Relaxed structures: I41/a SrWO4(001) on P2/c Lu2WO6(100)

2 cells of SrWO4(001) on 1 of Lu2WO6(100), with [100] along [010]; the film is strained by +2.7% and −3.6% in the plane and +0.7% along its normal. The learned potential PET-MAD placed the film on the substrate, for up to three pairs of terminations. DFT then relaxed up to 6 Å on each side of the interface, with the rest of the substrate held and the rest of the film rigid, and the same atoms of each slab alone.

The interface (24 Lu, 128 O, 14 Sr and 26 W atoms), relaxed in r2SCAN+rVV10:
192
Lattice="5.2086 0 0 0 11.1055 0 0 0 56" pbc="T T F"
O 4.794 1.45 6.61
O 4.37 4.449 6.855
Lu 0.748 3.287 6.973
O 1.747 5.357 7.437
O 2.905 10.811 7.431
W 3.883 1.038 8.093
O 2.578 2.432 8.166
O 2.698 7.945 8.383
W 1.388 6.66 8.611
O 0.241 8.171 8.669
Lu 3.655 4.357 8.763
O 5.128 2.796 8.873
Lu 1.645 9.888 8.945
O 0.024 0.209 9.08
O 5.152 5.829 9.499
O 2.737 0.485 9.928
O 2.481 6.039 9.996
Lu 4.029 7.631 10.335
Lu 1.265 2.019 10.381
O 2.819 3.528 10.815
O 2.414 9.063 10.808
O 5.097 9.324 11.378
O 0.186 3.718 11.527
Lu 3.556 10.86 11.805
O 5.027 1.335 11.877
Lu 1.634 5.259 11.88
O 0.186 6.939 11.919
W 3.932 3.013 12.408
W 1.277 8.565 12.408
O 2.504 1.693 12.481
O 2.705 7.246 12.481
O 3.386 4.669 13.056
O 1.823 10.222 13.056
O 0.727 5.125 13.891
O 4.481 10.677 13.891
Lu 0.957 1.065 13.999
Lu 4.252 6.618 13.999
O 4.481 2.559 14.106
O 0.727 8.112 14.106
O 1.823 3.015 14.942
O 3.386 8.568 14.942
O 2.504 0.438 15.517
O 2.705 5.991 15.517
W 1.277 4.671 15.59
W 3.932 10.224 15.59
O 5.023 0.779 16.085
Lu 3.568 2.396 16.143
O 0.185 6.331 16.085
Lu 1.641 7.948 16.143
O 5.043 3.934 16.531
O 0.165 9.486 16.531
O 2.411 4.149 17.17
O 2.797 9.702 17.17
Lu 1.242 0.105 17.6
Lu 3.966 5.658 17.6
O 2.797 1.613 18.031
O 2.411 7.166 18.031
O 0.165 1.829 18.669
O 5.043 7.382 18.669
Lu 1.641 3.367 19.057
O 0.185 4.984 19.116
Lu 3.568 8.92 19.057
O 5.023 10.537 19.116
W 3.932 1.091 19.61
W 1.277 6.644 19.61
O 2.705 5.325 19.683
O 2.504 10.878 19.683
O 3.386 2.748 20.258
O 1.823 8.301 20.258
O 0.727 3.204 21.094
O 4.481 8.757 21.094
Lu 4.252 4.697 21.201
Lu 0.957 10.25 21.201
O 4.481 0.638 21.309
O 0.727 6.191 21.309
O 1.823 1.094 22.145
O 3.386 6.647 22.145
O 2.694 4.088 22.731
O 2.512 9.611 22.713
W 1.278 2.743 22.778
W 3.932 8.299 22.788
O 0.161 4.425 23.298
O 5.042 9.962 23.276
Lu 3.58 0.442 23.36
Lu 1.643 6.032 23.356
O 5.074 2.015 23.743
O 0.16 7.556 23.71
O 2.459 2.241 24.341
O 2.769 7.741 24.366
Lu 3.93 3.792 24.775
Lu 1.217 9.271 24.846
O 2.741 10.799 25.181
O 2.314 5.262 25.302
O 0.076 11.017 25.935
Lu 1.613 1.338 26.061
O 5.015 5.493 26.087
O 4.864 8.552 26.164
O 0.041 2.909 26.324
Lu 3.409 6.991 26.281
O 2.468 8.885 26.838
O 2.478 3.287 26.887
W 3.913 10.066 26.866
W 1.171 4.663 27.025
O 3.057 0.69 27.564
O 2.239 5.864 27.855
Lu 4.063 2.493 28.05
O 0.184 4.272 28.528
O 4.608 9.931 28.467
O 4.969 7.207 29.412
O 0.192 1.58 29.497
O 2.142 8.827 29.621
O 2.671 3.076 29.67
Sr 3.692 5.349 30.338
W 0.929 7.949 30.514
Sr 3.595 10.622 30.5
W 1.269 2.462 30.631
O 0.274 3.707 31.419
O 1.767 6.587 31.366
O 1.872 1.108 31.61
O 0.09 9.162 31.579
O 4.436 1.092 32.426
O 2.797 3.608 32.363
O 4.372 6.612 32.424
O 2.766 9.217 32.473
W 3.615 2.359 33.378
Sr 1.038 5.189 33.413
W 3.623 7.937 33.379
Sr 0.985 10.671 33.467
O 2.399 1.593 34.427
O 4.854 3.167 34.365
O 2.388 7.16 34.398
O 4.848 8.69 34.43
O 4.873 0.36 35.428
O 2.366 4.397 35.427
O 4.873 5.912 35.428
O 2.366 9.95 35.427
Sr 1.014 2.38 36.412
W 3.62 5.155 36.445
Sr 1.014 7.932 36.412
W 3.62 10.708 36.445
O 2.838 0.876 37.426
O 4.407 3.889 37.432
O 2.838 6.429 37.426
O 4.407 9.441 37.432
O 0.233 0.876 38.379
O 1.803 3.89 38.374
O 0.233 6.429 38.379
O 1.803 9.443 38.374
Sr 3.619 2.38 39.394
W 1.015 5.156 39.361
Sr 3.619 7.932 39.394
W 1.015 10.709 39.361
O 2.267 0.361 40.38
O 4.971 4.396 40.379
O 2.267 5.914 40.38
O 4.971 9.949 40.379
O 4.971 1.621 41.387
O 2.269 3.136 41.388
O 4.971 7.173 41.387
O 2.269 8.689 41.388
W 1.015 2.378 42.405
Sr 3.619 5.156 42.372
W 1.015 7.931 42.405
Sr 3.619 10.709 42.372
O 1.803 1.112 43.392
O 0.234 3.652 43.386
O 1.803 6.665 43.392
O 0.234 9.205 43.386
O 4.4 1.094 44.356
O 2.843 3.666 44.358
O 4.4 6.647 44.356
O 2.843 9.219 44.358
W 3.62 2.378 45.323
W 3.62 7.931 45.323
Sr 1.016 5.155 45.376
Sr 1.016 10.708 45.376
O 2.378 1.578 46.322
O 4.865 3.174 46.319
O 2.378 7.131 46.322
O 4.865 8.727 46.319
O 4.899 0.457 47.369
O 2.347 4.293 47.357
O 4.899 6.01 47.369
O 2.347 9.845 47.357
Sr 1.018 2.377 48.308
W 3.62 5.15 48.302
Sr 1.018 7.929 48.308
W 3.62 10.702 48.302
O 2.785 0.799 49.29
O 4.447 3.94 49.288
O 2.785 6.352 49.29
O 4.447 9.493 49.288

The strained slab of I41/a SrWO4(001) alone (56 O, 14 Sr and 14 W atoms), relaxed in r2SCAN+rVV10:
84
Lattice="5.2086 0 0 0 11.1055 0 0 0 33.6" pbc="T T F"
O 5.084 1.467 6.945
O 2.151 3.199 6.944
O 5.084 7.02 6.945
O 2.151 8.752 6.944
Sr 3.623 5.105 7.87
Sr 3.623 10.658 7.87
W 1.016 2.33 7.974
W 1.016 7.883 7.974
O 1.911 1.032 8.873
O 0.123 3.622 8.883
O 1.911 6.585 8.873
O 0.123 9.175 8.883
O 4.462 1.044 9.806
O 2.783 3.614 9.805
O 4.462 6.597 9.806
O 2.783 9.167 9.805
W 3.625 2.331 10.741
W 3.625 7.884 10.741
Sr 1.021 5.107 10.824
Sr 1.021 10.66 10.824
O 2.406 1.555 11.778
O 4.843 3.107 11.78
O 2.406 7.108 11.778
O 4.843 8.659 11.78
O 4.88 0.312 12.812
O 2.373 4.349 12.812
O 4.88 5.864 12.812
O 2.373 9.902 12.812
Sr 1.021 2.332 13.796
W 3.626 5.107 13.83
Sr 1.021 7.885 13.796
W 3.626 10.66 13.83
O 2.844 0.828 14.811
O 4.414 3.841 14.816
O 2.844 6.381 14.811
O 4.414 9.393 14.816
O 0.239 0.828 15.764
O 1.81 3.842 15.759
O 0.239 6.381 15.764
O 1.81 9.395 15.759
W 1.021 5.108 16.745
W 1.021 10.661 16.745
Sr 3.626 2.332 16.779
Sr 3.626 7.884 16.779
O 2.274 0.313 17.764
O 4.978 4.348 17.764
O 2.274 5.866 17.764
O 4.978 9.901 17.764
O 4.977 1.573 18.772
O 2.275 3.088 18.772
O 4.977 7.125 18.772
O 2.275 8.641 18.772
W 1.022 2.331 19.79
Sr 3.625 5.108 19.756
W 1.022 7.883 19.79
Sr 3.625 10.661 19.756
O 1.809 1.064 20.776
O 0.24 3.604 20.771
O 1.809 6.617 20.776
O 0.24 9.157 20.771
O 4.407 1.046 21.741
O 2.849 3.618 21.743
O 4.407 6.599 21.741
O 2.849 9.171 21.743
W 3.626 2.331 22.708
W 3.626 7.883 22.708
Sr 1.022 5.107 22.76
Sr 1.022 10.66 22.76
O 2.385 1.53 23.706
O 4.871 3.126 23.704
O 2.385 7.083 23.706
O 4.871 8.679 23.704
O 2.354 4.245 24.742
O 2.354 9.797 24.742
O 4.906 0.409 24.753
O 4.906 5.962 24.753
Sr 1.024 2.329 25.693
W 3.626 5.102 25.686
Sr 1.024 7.882 25.693
W 3.626 10.654 25.686
O 2.792 0.751 26.674
O 4.453 3.892 26.673
O 2.792 6.304 26.674
O 4.453 9.445 26.673

The interface (24 Lu, 128 O, 14 Sr and 26 W atoms), relaxed in r2SCAN+rVV10:
192
Lattice="5.2086 0 0 0 11.1055 0 0 0 56" pbc="T T F"
O 4.827 1.663 6.616
O 0.632 6.899 6.583
Lu 1.063 3.224 7.199
O 3.104 10.812 7.409
O 2.074 5.017 7.633
W 4.008 1.035 8.118
O 2.671 2.423 8.178
W 1.251 6.793 8.173
O 2.708 7.952 8.263
O 5.172 2.927 8.886
O 0.293 8.325 8.914
Lu 1.792 9.831 8.943
O 0.232 0.312 9.02
Lu 3.547 4.454 9.126
O 5.096 5.864 9.162
O 2.907 0.546 9.898
O 2.461 6.074 10.034
Lu 4.005 7.578 10.313
Lu 1.265 1.981 10.449
O 2.453 9.113 10.841
O 2.772 3.5 10.862
O 0.137 3.743 11.494
O 5.092 9.329 11.469
O 5.039 1.336 11.914
Lu 1.642 5.328 11.853
O 0.17 6.928 11.926
Lu 3.568 10.828 11.863
W 3.932 3.013 12.439
W 1.277 8.565 12.439
O 2.504 1.693 12.512
O 2.705 7.246 12.512
O 3.386 4.669 13.087
O 1.823 10.222 13.087
O 0.727 5.125 13.923
O 4.481 10.677 13.923
Lu 0.957 1.065 14.03
Lu 4.252 6.618 14.03
O 4.481 2.559 14.138
O 0.727 8.112 14.138
O 1.823 3.015 14.973
O 3.386 8.568 14.973
O 2.504 0.438 15.548
O 2.705 5.991 15.548
W 1.277 4.671 15.621
W 3.932 10.224 15.621
O 5.023 0.779 16.116
O 0.185 6.331 16.116
Lu 3.568 2.396 16.174
Lu 1.641 7.948 16.174
O 5.043 3.934 16.563
O 0.165 9.486 16.563
O 2.411 4.149 17.201
O 2.797 9.702 17.201
Lu 1.242 0.105 17.631
Lu 3.966 5.658 17.631
O 2.797 1.613 18.062
O 2.411 7.166 18.062
O 0.165 1.829 18.7
O 5.043 7.382 18.7
Lu 1.641 3.367 19.088
O 0.185 4.984 19.147
Lu 3.568 8.92 19.088
O 5.023 10.537 19.147
W 3.932 1.091 19.641
W 1.277 6.644 19.641
O 2.705 5.325 19.715
O 2.504 10.878 19.715
O 3.386 2.748 20.29
O 1.823 8.301 20.29
O 0.727 3.204 21.125
O 4.481 8.757 21.125
Lu 4.252 4.697 21.233
Lu 0.957 10.25 21.233
O 4.481 0.638 21.34
O 0.727 6.191 21.34
O 1.823 1.094 22.176
O 3.386 6.647 22.176
O 2.512 9.611 22.744
W 1.278 2.743 22.808
O 2.693 4.088 22.763
W 3.931 8.299 22.818
O 0.16 4.424 23.329
O 5.041 9.962 23.307
Lu 3.58 0.442 23.392
Lu 1.642 6.033 23.387
O 0.158 7.555 23.742
O 5.075 2.015 23.776
O 2.46 2.241 24.373
O 2.766 7.741 24.397
Lu 3.929 3.793 24.805
Lu 1.215 9.27 24.878
O 2.739 10.798 25.213
O 2.312 5.261 25.335
O 0.074 11.017 25.967
Lu 1.61 1.339 26.09
O 5.012 5.493 26.12
O 4.861 8.551 26.197
Lu 3.406 6.991 26.311
O 0.039 2.909 26.356
O 2.474 3.287 26.922
O 2.465 8.885 26.871
W 3.91 10.067 26.897
W 1.168 4.664 27.058
O 3.054 0.691 27.593
O 2.235 5.866 27.887
Lu 4.06 2.493 28.081
O 4.605 9.933 28.499
O 0.18 4.273 28.562
O 0.188 1.58 29.532
O 4.97 7.207 29.454
O 2.67 3.075 29.706
O 2.145 8.822 29.658
Sr 3.695 5.346 30.373
Sr 3.597 10.617 30.536
W 0.933 7.946 30.554
W 1.268 2.459 30.664
O 1.769 6.583 31.406
O 0.275 3.704 31.457
O 1.871 1.104 31.642
O 0.093 9.16 31.617
O 2.799 3.604 32.402
O 4.435 1.087 32.465
O 4.374 6.609 32.464
O 2.768 9.212 32.511
W 3.615 2.355 33.417
W 3.623 7.933 33.419
Sr 1.039 5.184 33.45
Sr 0.986 10.668 33.503
O 4.855 3.163 34.404
O 2.389 7.155 34.438
O 2.398 1.589 34.465
O 4.849 8.686 34.47
O 4.873 0.353 35.466
O 2.366 4.391 35.466
O 4.873 5.906 35.466
O 2.366 9.944 35.466
Sr 1.015 2.373 36.45
W 3.62 5.149 36.484
Sr 1.015 7.926 36.45
W 3.62 10.701 36.484
O 2.838 0.87 37.464
O 4.407 3.882 37.47
O 2.838 6.423 37.464
O 4.407 9.435 37.47
O 0.233 0.87 38.418
O 1.803 3.884 38.413
O 0.233 6.422 38.418
O 1.803 9.436 38.413
Sr 3.62 2.373 39.433
W 1.015 5.149 39.399
Sr 3.62 7.926 39.433
W 1.015 10.702 39.399
O 2.268 0.355 40.418
O 4.971 4.39 40.417
O 2.268 5.908 40.418
O 4.971 9.943 40.417
O 4.971 1.614 41.426
O 2.269 3.13 41.426
O 4.971 7.167 41.426
O 2.269 8.682 41.426
W 1.016 2.372 42.444
Sr 3.619 5.15 42.41
W 1.016 7.925 42.444
Sr 3.619 10.703 42.41
O 1.803 1.106 43.43
O 0.234 3.646 43.424
O 1.803 6.659 43.43
O 0.234 9.199 43.424
O 4.4 1.088 44.395
O 2.843 3.66 44.397
O 4.4 6.641 44.395
O 2.843 9.213 44.397
W 3.62 2.372 45.361
Sr 1.016 5.149 45.414
W 3.62 7.925 45.361
Sr 1.016 10.702 45.414
O 2.378 1.572 46.36
O 4.865 3.168 46.357
O 2.378 7.125 46.36
O 4.865 8.721 46.357
O 4.899 0.451 47.407
O 2.347 4.286 47.395
O 4.899 6.004 47.407
O 2.347 9.839 47.395
Sr 1.018 2.37 48.347
W 3.62 5.143 48.34
Sr 1.018 7.923 48.347
W 3.62 10.696 48.34
O 2.786 0.793 49.328
O 4.447 3.934 49.326
O 2.786 6.346 49.328
O 4.447 9.487 49.326
